Relaxed point defects in AuAlZn2Te4 (I-42m)

Each is one defect in a periodic cell, named by the atoms that it adds and removes. Nearby atoms may have rearranged, and its site needn't be the most stable one. Unless it was free, the lattice is the bulk crystal's, which may come from another functional.

One interstitial H atom (Al6Au6HTe24Zn12, charge +1), loosely relaxed in r2SCAN:
49
Lattice="3.0957 -9.2871 -6.11 3.0957 9.2871 -6.11 9.2871 -3.0957 6.11" pbc="T T T"
Au 6.301 -0.022 -12.075
Zn 6.171 -3.05 -9.163
Zn 9.288 0.042 -9.114
Zn 6.119 3.185 -9.078
Te 4.671 -4.629 -7.652
Te 7.672 -1.467 -7.655
Te 4.653 1.534 -7.637
Al 6.221 -6.112 -6.145
Au 3.089 -3.061 -6.075
Au 9.259 -3.059 -6.093
Al 6.171 0.031 -6.096
Au 3.085 3.138 -6.078
Au 9.308 3.082 -6.085
Al 12.391 -0.002 -6.04
H 4.156 8.376 -5.067
Te 4.662 4.739 -4.55
Te 4.718 -7.537 -4.488
Te 7.687 -4.65 -4.529
Te 13.781 -4.663 -4.523
Te 4.679 -1.477 -4.539
Te 10.831 -1.472 -4.534
Te 7.672 1.541 -4.548
Zn 3.116 0.078 -3.085
Zn 6.17 3.134 -3.058
Zn 12.3 3.109 -3.056
Zn 9.282 -6.163 -3.045
Zn 6.19 -3.052 -3.029
Zn 12.308 -3.03 -2.998
Zn 9.242 0.038 -3.036
Zn 9.283 6.189 -2.993
Te 1.617 -1.589 -1.611
Te 7.822 -7.783 -1.522
Te 4.618 -4.573 -1.514
Te 10.768 -4.584 -1.52
Te 7.761 -1.552 -1.525
Te 4.606 1.617 -1.532
Te 10.764 1.605 -1.533
Te 7.738 4.621 -1.527
Te 10.869 -10.848 -1.429
Al 3.115 -3.072 0.031
Al 9.268 -3.062 0.012
Al 9.23 3.083 -0.009
Au 6.183 0.021 0.052
Te 10.772 -7.728 1.586
Te 7.754 -4.559 1.563
Te 4.595 -1.554 1.609
Te 10.776 -1.551 1.561
Te 7.778 1.592 1.606
Zn 9.309 0.005 3.105

One interstitial H atom (Al6Au6HTe24Zn12, charge -1), loosely relaxed in r2SCAN:
49
Lattice="3.0957 -9.2871 -6.11 3.0957 9.2871 -6.11 9.2871 -3.0957 6.11" pbc="T T T"
Au 6.143 -0.015 -12.025
Zn 6.243 -3.045 -9.148
Zn 9.318 0.016 -9.081
Zn 6.204 3.121 -9.086
Te 4.657 -4.519 -7.673
Te 7.745 -1.51 -7.6
Te 4.679 1.515 -7.625
Al 5.755 -6.657 -6.604
Al 6.204 0 -6.096
Au 3.097 3.141 -6.086
Au 9.207 -3.225 -5.923
Te 7.522 -4.868 -4.677
Te 10.886 -1.504 -4.574
Te 7.75 1.53 -4.588
Te 4.722 4.722 -4.551
Te 13.834 -4.715 -4.506
Te 4.708 -1.477 -4.524
Te 4.667 -7.711 -4.419
Zn 6.271 -3.17 -3.158
Zn 9.228 -6.098 -3.15
Zn 9.309 0.009 -3.064
Zn 6.281 3.141 -3.074
Zn 12.373 -3.069 -3.025
Zn 3.141 0.093 -2.988
Te 10.761 -4.581 -1.564
Te 7.81 -1.621 -1.6
Te 4.805 1.572 -1.589
Te 10.8 1.623 -1.555
Te 10.855 -10.756 -1.506
Te 7.839 -7.746 -1.536
Te 4.626 -4.549 -1.529
Te 1.601 -1.52 -1.493
Te 7.805 4.66 -1.534
H 1.74 1.671 -1.42
Al 9.318 -9.266 0.014
Au 6.263 -6.128 0.009
Al 9.32 -3.051 0.001
Al 3.121 -3.047 0.01
Au 6.307 -0.073 0.033
Al 9.265 3.096 -0.002
Au 12.333 -6.077 0.07
Te 10.811 -7.763 1.6
Te 7.826 -4.543 1.583
Te 4.623 -1.554 1.588
Te 10.812 -1.55 1.565
Te 7.778 1.612 1.562
Zn 9.339 -6.136 3.1
Zn 6.236 -3.034 3.101
Zn 9.354 0.081 3.095

One interstitial H atom (Al6Au6HTe24Zn12, atomic moments summing to 0.6 μB), loosely relaxed in r2SCAN:
49
Lattice="3.0957 -9.2871 -6.11 3.0957 9.2871 -6.11 9.2871 -3.0957 6.11" pbc="T T T"
Au 6.43 -0.199 -11.965
Zn 6.133 -3.016 -9.194
Te 4.673 -4.634 -7.659
Te 7.659 -1.455 -7.679
Te 4.668 1.549 -7.664
Al 6.217 -6.088 -6.112
Au 3.1 -3.067 -6.077
Au 9.257 -3.009 -6.108
Al 6.182 0.045 -6.116
Al 12.417 -0.025 -6.088
Au 3.094 3.139 -6.103
H 4.277 8.122 -4.907
Te 4.703 -1.466 -4.561
Te 4.642 4.759 -4.56
Te 4.723 -7.497 -4.49
Te 13.699 -4.67 -4.5
Te 7.719 -4.624 -4.527
Te 10.838 -1.441 -4.535
Te 7.663 1.561 -4.55
Zn 6.154 -9.229 -3.059
Zn 3.124 0.073 -3.108
Zn 6.147 3.154 -3.063
Zn 9.265 -6.174 -3.023
Zn 3.066 -6.07 -2.992
Zn 6.19 -3.057 -3.026
Zn 12.284 -3.026 -2.991
Zn 9.255 0.075 -3.039
Zn 9.302 6.219 -2.968
Te 1.645 -1.598 -1.697
Te 7.801 -7.798 -1.522
Te 10.75 -4.578 -1.501
Te 4.604 -4.54 -1.495
Te 7.767 -1.537 -1.536
Te 4.59 1.634 -1.536
Te 10.762 1.641 -1.529
Te 7.728 4.626 -1.527
Te 10.915 -10.906 -1.385
Au 6.202 -6.192 -0.002
Al 9.252 -3.054 0.023
Al 3.068 -3.013 0.027
Au 6.146 0.015 0.033
Al 9.193 3.081 0.023
Te 10.769 -7.743 1.558
Te 7.738 -4.554 1.563
Te 4.594 -1.559 1.622
Te 10.775 -1.538 1.552
Te 7.744 1.564 1.616
Zn 9.233 -6.172 3.022
Zn 9.278 -0.021 3.132
